Relaxed structures from a DFT study of a vacancy of O at the 180° domain wall on (11-20) in R3c LiNbO3

They can include metastable forms and reference structures, such as a clean host or a free molecule. Learned potentials proposed many of the starting structures, and made any amorphous part.

The defect with the wall at one place (Li44Nb44O131, charge +2), relaxed in r2SCAN+rVV10:
219
Lattice="9.2254 2.9541 0 -9.2254 5.9081 0 4.6119 1.4767 28.1051" pbc="T T T"
O -1.596 2.236 0.32
O 3.029 4.887 0.349
O -6.197 5.226 0.305
O -1.577 7.85 0.341
O 3.136 2.046 0.637
O -1.484 4.987 0.633
Nb 4.086 3.53 1.274
Nb -2.861 3.566 1.345
Li 7.019 3.562 1.335
Nb -7.44 6.473 1.31
Li -4.462 6.548 1.326
Nb -0.524 6.478 1.263
Li 2.439 6.535 1.313
Li 0.186 3.592 1.359
O 5.446 5.002 1.957
O 0.831 7.946 1.954
O 5.449 2.286 2.209
O 0.831 5.239 2.217
O 0.855 1.939 2.262
O -3.771 4.918 2.264
O -1.451 3.396 2.823
O -6.067 6.351 2.838
O 3.166 3.753 2.931
O -1.453 6.704 2.928
O 7.774 3.507 3.169
O 3.166 6.466 3.17
Nb -0.538 2.037 3.827
Li 2.467 2.078 3.829
Li -2.129 5.035 3.848
Li 0.137 7.948 3.847
Nb -5.17 5.001 3.856
Nb 1.768 4.998 3.856
Li 4.752 4.998 3.854
Nb -2.845 7.943 3.852
O 0.863 3.496 4.503
O -3.756 6.447 4.509
O 0.865 0.782 4.743
O -3.743 3.743 4.735
O 5.504 3.399 4.832
O 0.893 6.359 4.836
O 3.196 4.869 5.392
O -1.42 7.822 5.389
O -1.436 2.255 5.476
O -6.058 5.198 5.497
O 3.181 2.006 5.717
O -1.428 4.965 5.719
Nb -2.836 3.51 6.381
Nb 4.086 3.508 6.372
Li 7.071 3.511 6.383
Li 0.173 3.551 6.4
Nb -7.458 6.472 6.392
Li -4.432 6.507 6.414
Nb -0.528 6.469 6.377
Li 2.453 6.459 6.393
O 5.482 4.979 7.049
O 0.865 7.937 7.057
O 5.493 2.269 7.297
O 0.881 5.223 7.297
O 0.887 1.92 7.394
O -3.724 4.867 7.391
O -1.429 3.393 7.954
O 3.164 3.737 8.015
O -6.042 6.349 7.956
O -1.45 6.692 8.016
O 7.794 3.494 8.264
O 3.181 6.445 8.265
Nb -0.5 2.036 8.91
Li 2.511 2.08 8.896
Nb -5.108 4.987 8.904
Li -2.107 5.034 8.889
Li 4.775 5.043 8.912
Li 0.16 7.996 8.918
Nb 1.813 4.986 8.953
Nb -2.8 7.945 8.958
O 0.858 3.504 9.593
O -3.754 6.459 9.589
O 5.392 3.407 9.877
O 9.99 3.719 9.923
O 0.782 6.357 9.878
O 5.38 6.673 9.92
O 3.092 4.823 10.522
O -1.519 7.777 10.521
O 7.706 5.147 10.56
O 3.096 8.101 10.557
O 3.004 2.091 10.847
O -1.606 5.044 10.841
Nb -2.575 3.554 11.434
Nb -7.186 6.503 11.434
Li 1.358 3.536 11.529
Li 8.309 3.502 11.495
Nb 4.349 3.586 11.493
Li -3.26 6.484 11.518
Nb -0.258 6.535 11.492
Li 3.684 6.459 11.507
O 5.282 5.071 12.168
O 0.672 8.022 12.172
O 0.706 1.88 12.423
O -3.913 4.831 12.421
O 5.279 2.209 12.48
O 0.666 5.175 12.497
O -1.644 6.633 13.046
O -1.663 3.327 13.145
O 2.966 3.695 13.051
O -6.269 6.281 13.143
O 7.609 3.574 13.369
O 2.979 6.538 13.393
Li 3.653 2.049 13.981
Li -0.951 5.005 14.03
Nb 2.064 5.042 14.024
Li 5.995 5.088 14.013
Nb 8.969 5.074 14.011
Nb -2.542 7.991 13.997
Li 1.373 8.024 14.034
Nb 4.364 8.033 14.019
O 0.629 3.621 14.708
O -3.966 6.572 14.714
O 5.3 3.405 14.906
O 0.67 6.329 14.997
O 9.848 3.724 15.06
O 5.238 6.666 15.05
O 7.545 5.169 15.615
O 2.938 8.13 15.616
O 2.919 4.815 15.719
O -1.669 7.79 15.692
O 2.972 2.138 15.899
O -1.646 5.078 15.966
Li 1.338 3.574 16.521
Nb 4.41 3.564 16.521
Nb 6.645 6.514 16.544
Nb 2.058 9.493 16.53
Li 8.274 3.572 16.572
Li -3.263 6.523 16.593
Li 3.638 6.507 16.576
Nb -0.263 6.579 16.593
O 5.215 5.084 17.263
O 0.611 8.091 17.277
O 9.871 4.921 17.519
O 5.218 7.805 17.506
O 5.275 2.24 17.565
O 0.604 5.282 17.732
O 2.99 3.599 18.161
O 7.495 6.312 18.25
O -1.694 6.67 18.186
O 2.909 9.293 18.227
O 7.561 3.628 18.51
O 2.855 6.561 18.531
Nb 2.119 4.901 19.054
Li -1.139 4.994 19.086
Li 5.951 5.075 19.149
Nb 8.947 5.113 19.121
Nb -2.575 8.024 19.136
Nb 4.323 8.002 19.127
Li 1.453 8.254 19.05
Li 3.691 2.021 19.164
O 0.582 3.737 19.815
O -4.031 6.581 19.8
O 5.238 3.382 20.078
O 9.813 3.77 20.134
O 5.214 6.694 20.152
O 7.522 5.24 20.727
O 2.848 8.147 20.695
O 2.87 4.888 20.782
O -1.633 7.768 20.788
O 2.914 2.14 21.042
O -1.648 5.133 21.037
Li 1.297 3.624 21.714
Nb 4.319 3.599 21.719
Li 8.251 3.613 21.67
Li 3.583 6.549 21.702
Li -3.573 6.554 21.697
Nb 6.631 6.556 21.706
Nb 1.999 9.498 21.698
Nb -0.587 6.569 22.083
O 0.565 8.029 22.338
O 5.206 5.125 22.362
O 9.806 4.854 22.612
O 0.596 5.224 22.638
O 5.203 7.842 22.628
O 5.206 2.26 22.704
O 2.882 3.743 23.251
O 7.496 6.345 23.365
O 2.888 9.299 23.35
O -1.774 6.607 23.457
O 7.519 3.6 23.58
O 2.902 6.594 23.609
Li 3.522 2.128 24.252
Nb 8.92 5.048 24.265
Nb 2.009 5.088 24.269
Li 5.883 5.15 24.269
Li 1.331 8.01 24.3
Nb 4.311 8.046 24.286
Nb 6.483 2.285 24.423
Li -0.994 4.957 24.421
O 0.584 3.623 24.899
O -4.037 6.611 24.951
O 5.195 3.45 25.172
O 0.576 6.315 25.167
O 9.826 3.732 25.273
O 5.208 6.709 25.285
O 7.512 5.195 25.83
O 2.898 8.155 25.829
O 2.922 4.846 25.897
O -1.687 7.834 25.924
O 12.156 5.1 26.144
O 7.531 8.048 26.2
Li 1.254 3.539 26.787
Li 8.259 3.575 26.81
Nb 11.221 3.604 26.836
Li -3.281 6.463 26.829
Li 3.596 6.515 26.775
Nb 6.594 6.533 26.843
Nb -0.311 6.53 26.869
Nb 4.22 3.571 26.966
O 5.229 5.074 27.48
O 0.64 8.035 27.472
O 5.353 2.233 27.758
O 9.963 4.858 27.799
O 0.75 5.19 27.774
O 5.346 7.803 27.816

The defect with the wall at one place (Li44Nb44O131, charge +2), relaxed in r2SCAN+rVV10:
219
Lattice="9.2254 2.9541 0 -9.2254 5.9081 0 4.6119 1.4767 28.1051" pbc="T T T"
O -1.544 2.251 0.285
O 3.058 4.879 0.336
O -6.162 5.201 0.292
O -1.551 7.838 0.344
O 3.174 2.032 0.63
O -1.432 4.993 0.627
Nb 4.114 3.534 1.24
Nb -0.452 6.493 1.178
Nb -2.789 3.521 1.294
Li 0.208 3.559 1.331
Li 7.079 3.587 1.29
Nb -7.407 6.459 1.292
Li -4.43 6.509 1.313
Li 2.511 6.524 1.308
O 5.5 4.97 1.932
O 0.879 7.923 1.962
O 5.483 2.249 2.209
O 0.867 5.218 2.216
O 0.91 1.92 2.262
O -3.708 4.877 2.254
O -1.396 3.37 2.814
O -6.012 6.326 2.817
O 3.226 3.742 2.937
O -1.389 6.669 2.94
O 7.822 3.478 3.154
O 3.214 6.43 3.178
Nb -0.5 2.014 3.817
Li 2.5 2.051 3.789
Nb -5.115 4.986 3.829
Li -2.066 4.967 3.831
Nb 1.801 4.971 3.827
Li 4.816 5.016 3.766
Nb -2.729 7.832 3.751
Li 0.239 7.909 3.851
O 0.917 3.466 4.498
O -3.697 6.423 4.507
O 0.913 0.749 4.726
O -3.689 3.708 4.72
O 5.583 3.389 4.785
O 0.946 6.311 4.869
O 3.239 4.837 5.438
O -1.372 7.798 5.41
O -1.38 2.236 5.47
O -6.006 5.18 5.466
O 3.259 1.971 5.683
O -1.378 4.946 5.74
Nb 4.27 3.464 6.168
Nb -2.814 3.509 6.377
Li 0.167 3.509 6.368
Li 7.221 3.51 6.395
Li -4.413 6.426 6.413
Nb -7.421 6.483 6.379
Nb -0.489 6.467 6.396
Li 2.486 6.493 6.372
O 5.536 4.933 7.053
O 0.92 7.923 7.059
O 5.58 2.208 7.283
O 0.949 1.918 7.367
O -3.705 4.823 7.374
O 0.949 5.189 7.356
O -1.384 3.386 7.942
O -5.973 6.279 7.922
O 3.287 3.484 8.007
O -1.343 6.673 8.074
O 7.846 3.504 8.305
O 3.16 6.383 8.325
Nb 2.113 4.671 8.734
Li 0.057 8.157 8.835
Li 2.541 1.828 8.957
Nb -0.502 2.088 8.971
Nb -5.118 4.959 8.966
Li -2.074 4.99 8.954
Li 5.137 5 8.963
Nb -2.812 7.928 8.952
O 0.905 3.541 9.629
O -3.725 6.431 9.611
O 10.165 3.745 9.819
O 5.552 6.691 9.841
O 5.55 3.368 9.95
O 3.158 4.873 10.488
O -1.322 7.774 10.496
O 7.805 5.208 10.585
O 3.175 8.113 10.57
O 3.213 2 10.828
O -1.362 4.995 10.83
Nb 4.081 3.522 11.519
Li 7.103 3.519 11.482
Nb 10.994 3.549 11.517
Li 0.197 3.595 11.499
Li -4.452 6.513 11.526
Nb 6.397 6.514 11.547
Li 2.616 6.469 11.589
Nb -0.626 6.485 11.702
O 0.86 7.885 12.065
O 5.458 5.008 12.15
O 0.918 5.305 12.319
O 5.485 2.289 12.427
O 0.858 1.912 12.46
O -3.735 4.904 12.479
O -1.424 3.414 13.042
O -6.057 6.346 13.03
O 3.136 3.74 13.112
O -1.541 6.631 13.251
O 7.785 3.479 13.383
O 3.192 6.457 13.409
Li 2.419 2.049 14.056
Nb 6.313 2.13 14.144
Li -2.225 4.949 14.111
Nb 8.659 4.997 14.078
Nb 1.756 5.051 14.085
Li 4.75 5.109 14.078
Nb 4.058 7.982 14.099
Li 0.158 8.069 14.15
O 0.81 3.557 14.67
O -3.835 6.529 14.749
O 10.072 3.817 14.951
O 0.812 6.392 15.018
O 5.466 6.77 14.959
O 5.419 3.487 15.058
O 3.099 4.917 15.603
O -1.492 7.888 15.622
O 7.703 5.255 15.667
O 3.081 8.21 15.677
O 3.11 2.077 15.929
O -1.493 5.016 15.934
Li 0.108 3.634 16.585
Nb 4.036 3.551 16.645
Li 7.059 3.614 16.601
Nb -0.561 6.497 16.62
Li -4.524 6.589 16.623
Li 2.423 6.556 16.582
Nb 10.98 3.596 16.679
Nb 6.363 6.541 16.681
O 0.784 8.001 17.243
O 5.385 5.052 17.262
O 9.908 4.943 17.542
O 5.301 7.897 17.546
O 5.294 2.325 17.574
O 0.693 5.278 17.567
O 2.985 3.739 18.231
O 7.632 6.374 18.18
O -1.617 6.69 18.218
O 3.023 9.334 18.175
O 7.534 3.635 18.518
O 2.922 6.593 18.512
Li 3.62 2.097 19.202
Nb 6.587 2.15 19.171
Li -1.002 5.053 19.199
Nb 1.964 5.122 19.181
Li 5.89 5.051 19.222
Nb 8.895 5.098 19.208
Li 1.266 8.011 19.211
Nb 4.285 8.045 19.206
O 0.604 3.646 19.838
O -4.007 6.596 19.836
O 5.225 3.393 20.085
O 9.83 3.741 20.145
O 0.608 6.351 20.085
O 5.217 6.694 20.148
O 7.511 5.223 20.713
O 2.899 8.171 20.709
O 2.91 4.875 20.806
O -1.704 7.827 20.804
O 2.916 2.154 21.053
O -1.701 5.11 21.057
Li 1.339 3.613 21.724
Nb 4.321 3.604 21.748
Li 8.226 3.584 21.704
Nb 11.246 3.616 21.73
Li 3.621 6.539 21.717
Li -3.282 6.564 21.732
Nb 6.628 6.576 21.739
Nb -0.298 6.562 21.759
O 5.225 5.115 22.387
O 0.613 8.072 22.388
O 9.842 4.875 22.614
O 5.223 7.82 22.628
O 5.214 2.255 22.71
O 0.601 5.208 22.708
O 2.9 3.724 23.266
O -1.711 6.682 23.267
O 7.544 6.345 23.372
O 2.933 9.302 23.364
O 7.548 3.633 23.6
O 2.93 6.584 23.604
Li 3.662 2.136 24.266
Nb 6.645 2.14 24.281
Li 5.923 5.037 24.273
Li -0.955 5.088 24.267
Nb 2.035 5.085 24.276
Nb 8.961 5.074 24.27
Li 1.324 7.99 24.285
Nb 4.335 8.034 24.292
O 0.639 3.606 24.939
O -3.97 6.564 24.939
O 5.249 3.361 25.174
O 0.63 6.311 25.172
O 9.864 3.722 25.272
O 5.25 6.677 25.284
O 7.565 5.162 25.843
O 2.944 8.131 25.841
O 2.98 4.834 25.889
O -1.635 7.787 25.893
O 12.195 5.078 26.149
O 7.577 8.025 26.151
Li 1.377 3.532 26.802
Li 8.261 3.521 26.782
Nb 11.243 3.599 26.801
Li -3.213 6.493 26.79
Li 3.626 6.479 26.763
Nb 6.653 6.52 26.782
Nb 4.335 3.572 26.867
Nb -0.271 6.521 26.86
O 5.287 5.074 27.474
O 0.672 8.019 27.471
O 5.393 2.213 27.763
O 10.007 4.844 27.807
O 0.784 5.17 27.76
O 5.397 7.821 27.806

The defect with the wall at one place (Li44Nb44O131, charge +2), relaxed in r2SCAN+rVV10:
219
Lattice="9.2254 2.9541 0 -9.2254 5.9081 0 4.6119 1.4767 28.1051" pbc="T T T"
O -1.59 2.271 0.301
O 3.023 4.903 0.344
O -6.198 5.213 0.298
O -1.592 7.858 0.343
O 3.132 2.048 0.631
O -1.483 5.007 0.632
Nb 4.085 3.551 1.224
Nb -0.536 6.507 1.232
Nb 1.777 0.58 1.307
Nb -2.826 3.513 1.292
Li 0.159 3.586 1.318
Li 7.044 3.587 1.299
Li -4.437 6.539 1.33
Li 2.415 6.539 1.3
O 5.451 4.99 1.958
O 0.844 7.948 1.954
O 5.436 2.28 2.213
O 0.822 5.233 2.213
O 0.861 1.946 2.265
O -3.749 4.892 2.267
O -1.441 3.398 2.83
O -6.053 6.351 2.823
O 3.171 3.76 2.933
O -1.434 6.719 2.932
O 7.778 3.512 3.166
O 3.16 6.465 3.162
Nb -0.536 2.047 3.815
Li 2.494 2.079 3.816
Nb -5.14 4.994 3.801
Li -2.131 5.038 3.805
Nb 1.78 4.968 3.806
Li 4.766 4.979 3.831
Nb -2.842 7.937 3.818
Li 0.148 7.938 3.823
O 0.877 3.486 4.505
O -3.733 6.44 4.499
O 0.874 0.767 4.733
O -3.738 3.722 4.737
O 5.519 3.391 4.838
O 0.908 6.345 4.839
O 3.204 4.872 5.394
O -1.405 7.821 5.401
O -1.414 2.252 5.483
O -6.022 5.21 5.478
O 3.191 2.009 5.713
O -1.417 4.961 5.713
Nb 4.094 3.522 6.344
Nb -0.489 6.467 6.318
Nb -2.818 3.5 6.36
Li 0.201 3.53 6.395
Li 7.086 3.521 6.356
Nb -7.431 6.448 6.354
Li -4.436 6.479 6.367
Li 2.484 6.468 6.37
O 5.512 4.961 7.039
O 0.902 7.917 7.051
O 5.508 2.23 7.289
O 0.898 5.204 7.308
O 0.914 1.896 7.39
O -3.704 4.856 7.389
O -1.408 3.38 7.952
O 3.202 3.738 8.017
O -6.017 6.34 7.955
O -1.397 6.673 8.025
O 7.819 3.471 8.25
O 3.198 6.439 8.275
Nb -0.477 2.02 8.883
Li 2.526 2.079 8.853
Nb -5.081 4.991 8.885
Li -2.048 5.007 8.895
Nb 1.833 4.976 8.94
Li 4.808 5.04 8.866
Nb -2.747 7.88 8.875
Li 0.217 7.962 8.908
O 0.882 3.485 9.577
O -3.72 6.442 9.597
O 5.462 3.403 9.827
O 10.003 3.702 9.926
O 0.807 6.316 9.932
O 5.405 6.654 9.911
O 7.732 5.14 10.55
O -1.488 7.772 10.543
O 3.105 4.789 10.55
O 3.119 8.093 10.553
O 3.038 2.081 10.81
O -1.581 5.028 10.881
Nb -2.574 3.525 11.413
Nb 4.432 3.552 11.391
Nb -7.156 6.499 11.402
Li 1.366 3.512 11.462
Li 8.329 3.52 11.507
Li 3.677 6.439 11.509
Li -3.263 6.462 11.533
Nb -0.28 6.58 11.507
O 5.298 5.038 12.163
O 0.685 8.049 12.189
O 0.717 1.907 12.431
O -3.93 4.798 12.421
O 5.313 2.2 12.463
O 0.65 5.242 12.642
O 3.03 3.581 13.03
O -1.677 3.312 13.148
O -6.265 6.293 13.122
O -1.651 6.648 13.073
O 7.605 3.591 13.401
O 2.923 6.521 13.413
Nb 2.149 4.883 13.926
Li 3.708 1.991 14.035
Li -1.101 4.964 13.973
Li 5.991 5.076 14.045
Nb 8.973 5.11 14.013
Nb -2.569 8.019 14.016
Nb 4.347 7.996 14.018
Li 1.486 8.258 13.955
O 0.621 3.702 14.719
O -4.003 6.561 14.7
O 5.269 3.372 14.968
O 9.821 3.744 15.043
O 5.231 6.676 15.057
O 7.543 5.22 15.623
O 2.864 8.125 15.587
O 2.876 4.87 15.678
O -1.634 7.746 15.682
O 2.935 2.125 15.926
O -1.621 5.116 15.929
Li 1.304 3.632 16.604
Nb 4.325 3.601 16.598
Li 8.26 3.6 16.558
Li 3.59 6.532 16.589
Nb 6.647 6.546 16.582
Li -3.561 6.567 16.593
Nb 2.009 9.487 16.573
Nb -0.592 6.576 16.984
O 0.561 8.03 17.238
O 5.206 5.121 17.252
O 9.82 4.86 17.506
O 0.592 5.226 17.536
O 5.219 7.85 17.516
O 5.199 2.266 17.6
O 2.886 3.741 18.151
O 2.875 9.293 18.241
O 7.484 6.34 18.259
O -1.788 6.621 18.358
O 7.502 3.608 18.488
O 2.896 6.598 18.5
Nb 8.928 5.05 19.145
Nb 2.007 5.08 19.15
Li 3.495 2.112 19.156
Li 5.884 5.168 19.152
Li 1.336 8.037 19.172
Nb 4.318 8.04 19.158
Nb 6.463 2.288 19.322
Li -1.033 4.946 19.314
O 0.561 3.643 19.794
O -4.069 6.627 19.843
O 5.157 3.47 20.081
O 0.553 6.356 20.051
O 9.804 3.734 20.155
O 5.188 6.712 20.165
O 7.49 5.215 20.729
O 2.877 8.173 20.726
O 2.87 4.892 20.8
O -1.746 7.865 20.842
O 2.873 2.169 21.053
O -1.742 5.12 21.097
Li 1.256 3.591 21.712
Li 8.252 3.616 21.744
Nb -0.297 6.549 21.726
Nb 6.614 6.534 21.738
Li 3.601 6.568 21.703
Nb 2.011 9.502 21.729
Nb 4.223 3.61 21.842
Li -3.31 6.515 21.75
O 5.184 5.117 22.397
O 0.586 8.071 22.384
O 9.801 4.87 22.633
O 5.19 7.821 22.64
O 5.185 2.257 22.698
O 0.581 5.208 22.698
O 2.866 3.733 23.279
O -1.729 6.695 23.276
O 7.509 6.351 23.388
O 2.899 9.312 23.381
O 7.507 3.642 23.614
O 2.896 6.594 23.606
Li 3.617 2.123 24.306
Nb 6.63 2.129 24.28
Li 5.915 5.047 24.305
Li -1.009 5.096 24.269
Nb 1.969 5.137 24.316
Nb 8.924 5.088 24.285
Li 1.273 8.021 24.284
Nb 4.311 8.039 24.283
O 0.609 3.622 24.945
O -4.008 6.581 24.94
O 5.203 3.371 25.178
O 0.597 6.326 25.173
O 9.821 3.732 25.291
O 5.208 6.687 25.29
O 2.943 4.852 25.897
O 7.519 5.189 25.852
O -1.667 7.805 25.903
O 2.907 8.141 25.851
O 12.15 5.096 26.165
O 7.541 8.049 26.15
Li 1.344 3.535 26.807
Li 8.213 3.551 26.779
Nb 11.212 3.596 26.801
Li -3.292 6.496 26.804
Li 3.615 6.503 26.787
Nb 6.601 6.558 26.803
Nb 4.31 3.581 26.859
Nb -0.331 6.536 26.893
O 5.247 5.08 27.481
O 0.635 8.03 27.481
O 5.356 2.229 27.771
O 9.964 4.867 27.817
O 0.74 5.181 27.765
O 5.356 7.822 27.817

The defect with the wall at one place (Li44Nb44O131, charge +2), relaxed in r2SCAN+rVV10:
219
Lattice="9.2254 2.9541 0 -9.2254 5.9081 0 4.6119 1.4767 28.1051" pbc="T T T"
O -1.589 2.271 0.298
O 3.019 4.907 0.348
O -6.196 5.213 0.296
O -1.595 7.861 0.346
O 3.129 2.052 0.632
O -1.485 5.01 0.633
Nb 4.083 3.555 1.223
Nb -0.54 6.511 1.235
Nb 1.774 0.587 1.313
Nb -2.829 3.52 1.298
Li 0.151 3.587 1.319
Li 7.043 3.593 1.299
Li -4.445 6.539 1.331
Li 2.412 6.545 1.301
O 5.45 4.99 1.958
O 0.843 7.948 1.953
O 5.426 2.281 2.217
O 0.814 5.235 2.219
O 0.856 1.948 2.26
O -3.754 4.894 2.26
O -1.444 3.401 2.825
O -6.055 6.354 2.819
O 3.168 3.767 2.939
O -1.438 6.726 2.938
O 7.767 3.512 3.17
O 3.15 6.465 3.167
Nb -0.547 2.048 3.824
Li 2.494 2.082 3.82
Nb -5.149 4.995 3.81
Li -2.134 5.042 3.805
Nb 1.775 4.969 3.807
Li 4.766 4.981 3.831
Nb -2.854 7.943 3.819
Li 0.149 7.942 3.817
O 0.871 3.487 4.504
O -3.738 6.442 4.499
O 0.867 0.767 4.725
O -3.746 3.722 4.726
O 5.502 3.388 4.851
O 0.894 6.342 4.853
O 3.187 4.88 5.416
O -1.422 7.833 5.417
O -1.424 2.26 5.475
O -6.035 5.218 5.468
O 3.185 2.019 5.722
O -1.423 4.973 5.719
Nb -0.502 6.486 6.319
Nb -2.846 3.531 6.368
Li 0.162 3.526 6.387
Nb 4.079 3.538 6.36
Li 7.073 3.552 6.361
Nb -7.456 6.474 6.362
Li -4.47 6.475 6.369
Li 2.481 6.496 6.375
O 5.51 4.963 7.043
O 0.9 7.917 7.056
O 5.501 2.227 7.303
O 0.886 5.191 7.325
O 0.904 1.918 7.37
O -3.716 4.872 7.367
O -1.405 3.382 7.935
O -6.019 6.336 7.934
O 3.219 3.723 8.06
O -1.383 6.662 8.054
O 7.817 3.474 8.262
O 3.2 6.429 8.289
Nb -0.518 2.033 8.899
Li 2.475 2.026 8.901
Nb -5.137 5 8.916
Li -2.11 4.959 8.941
Nb 1.802 4.959 8.929
Li 4.829 5.037 8.887
Nb -2.758 7.856 8.862
Li 0.243 7.945 8.942
O 0.894 3.476 9.612
O -3.714 6.432 9.606
O 10.118 3.727 9.835
O 5.515 6.684 9.836
O 5.562 3.384 9.908
O 0.919 6.306 9.999
O -1.407 7.814 10.534
O 3.209 4.855 10.557
O 7.795 5.212 10.561
O 3.174 8.169 10.564
O 3.213 1.991 10.795
O -1.412 4.963 10.858
Nb 4.243 3.477 11.311
Li 7.212 3.549 11.443
Li 2.521 6.528 11.449
Nb 11.043 3.54 11.48
Li 0.14 3.565 11.455
Nb 6.425 6.441 11.481
Li -4.434 6.474 11.459
Nb -0.472 6.478 11.471
O 5.494 4.952 12.147
O 0.867 7.96 12.144
O 0.785 1.946 12.442
O -3.856 4.84 12.428
O 5.432 2.201 12.457
O 0.754 5.217 12.592
O -1.53 3.333 13.072
O 3.197 3.552 13.083
O -6.153 6.279 13.075
O -1.474 6.632 13.163
O 7.619 3.577 13.426
O 2.932 6.497 13.45
Nb 2.169 4.815 13.89
Li -1.029 4.932 14.023
Nb -2.582 7.981 13.983
Nb 4.335 7.974 14.042
Li 1.535 8.173 13.976
Li 3.735 1.951 14.072
Li 5.98 4.994 14.096
Nb 8.945 5.086 14.056
O 0.654 3.677 14.721
O -3.968 6.528 14.71
O 5.316 3.332 15.003
O 9.863 3.707 15.02
O 5.268 6.639 15.033
O 7.571 5.219 15.601
O 2.906 8.123 15.584
O 2.894 4.846 15.67
O -1.633 7.721 15.714
O 2.957 2.108 15.924
O -1.593 5.09 15.938
Li 1.321 3.649 16.604
Nb 4.33 3.603 16.603
Li 8.239 3.574 16.562
Li 3.576 6.504 16.589
Li -3.526 6.59 16.602
Nb 6.647 6.562 16.59
Nb 2.017 9.489 16.579
Nb -0.585 6.594 16.984
O 0.589 8.029 17.248
O 5.221 5.117 17.253
O 9.834 4.851 17.494
O 0.605 5.229 17.534
O 5.241 7.843 17.505
O 5.194 2.263 17.619
O 2.891 3.735 18.152
O 2.895 9.287 18.237
O 7.498 6.327 18.251
O -1.779 6.617 18.364
O 7.512 3.603 18.486
O 2.911 6.594 18.497
Nb 8.94 5.041 19.143
Nb 2.009 5.079 19.143
Li 3.515 2.113 19.154
Li 5.896 5.156 19.154
Li 1.351 8.029 19.177
Nb 4.33 8.035 19.159
Nb 6.47 2.284 19.322
Li -1.016 4.945 19.309
O 0.568 3.634 19.789
O -4.056 6.615 19.847
O 5.167 3.465 20.084
O 9.816 3.727 20.148
O 0.562 6.351 20.052
O 5.201 6.706 20.157
O 7.503 5.212 20.724
O 2.891 8.171 20.721
O 2.875 4.888 20.796
O -1.739 7.863 20.843
O 2.88 2.164 21.05
O -1.734 5.115 21.093
Li 1.262 3.591 21.711
Li 8.257 3.612 21.747
Nb -0.292 6.547 21.727
Nb 6.624 6.53 21.737
Li 3.604 6.563 21.704
Nb 2.02 9.499 21.729
Nb 4.225 3.61 21.845
Li -3.301 6.514 21.756
O 5.191 5.117 22.393
O 0.596 8.068 22.381
O 9.809 4.864 22.631
O 5.198 7.816 22.638
O 5.188 2.256 22.698
O 0.584 5.205 22.698
O 2.869 3.733 23.277
O -1.725 6.695 23.274
O 7.517 6.351 23.385
O 2.907 9.311 23.379
O 7.51 3.642 23.614
O 2.9 6.594 23.605
Li 3.623 2.124 24.309
Nb 6.632 2.13 24.282
Li 5.917 5.043 24.307
Li -1.006 5.098 24.271
Nb 1.97 5.139 24.32
Nb 8.93 5.086 24.285
Li 1.275 8.017 24.285
Nb 4.317 8.035 24.281
O 0.615 3.618 24.945
O -4.003 6.576 24.939
O 5.205 3.366 25.178
O 0.599 6.324 25.172
O 9.824 3.729 25.29
O 5.211 6.683 25.289
O 2.948 4.853 25.895
O 7.524 5.192 25.852
O -1.663 7.805 25.901
O 2.911 8.142 25.851
O 12.149 5.094 26.165
O 7.541 8.049 26.151
Li 1.349 3.534 26.811
Li 8.214 3.551 26.781
Nb 11.213 3.593 26.801
Li -3.291 6.494 26.807
Li 3.617 6.503 26.791
Nb 6.6 6.557 26.804
Nb 4.311 3.577 26.865
Nb -0.332 6.533 26.899
O 5.249 5.079 27.481
O 0.636 8.03 27.48
O 5.359 2.227 27.769
O 9.96 4.866 27.819
O 0.743 5.179 27.762
O 5.353 7.82 27.819
